Relaxed structures from a DFT study of gaseous AlH(AsH3); name: (arsine)hydridoaluminium

They can include metastable forms and fragments. An ion may have rearranged or come apart. Learned potentials proposed many of the starting structures.

The neutral form of AlH(AsH3) (1 Al, 1 As and 4 H atoms, singlet), relaxed in ωB97X-D3(BJ):
6
pbc="F F F"
Al 1.347 -0.343 -1.902
H -0.054 -1.253 -1.797
As 0.046 0.304 0.488
H -1.328 0.868 0.228
H 0.395 1.254 1.611
H -0.406 -0.83 1.372

The cation of AlH(AsH3) (1 Al, 1 As and 4 H atoms, charge +1, doublet), relaxed in ωB97X-D3(BJ):
6
pbc="F F F"
Al -0.806 0.496 -1.742
H 0.475 1.153 -2.387
As -0.066 -0.27 0.596
H 0.456 0.814 1.483
H -1.106 -0.923 1.444
H 1.046 -1.269 0.607

The anion of AlH(AsH3) (1 Al, 1 As and 4 H atoms, charge -1, doublet), relaxed in ωB97X-D3(BJ):
6
pbc="F F F"
Al -0.136 0.317 -1.186
H 0.851 -0.586 -2.117
As 0.87 0.359 1.104
H -1.667 -0.24 -1.192
H -0.261 1.128 1.772
H 0.343 -0.979 1.619
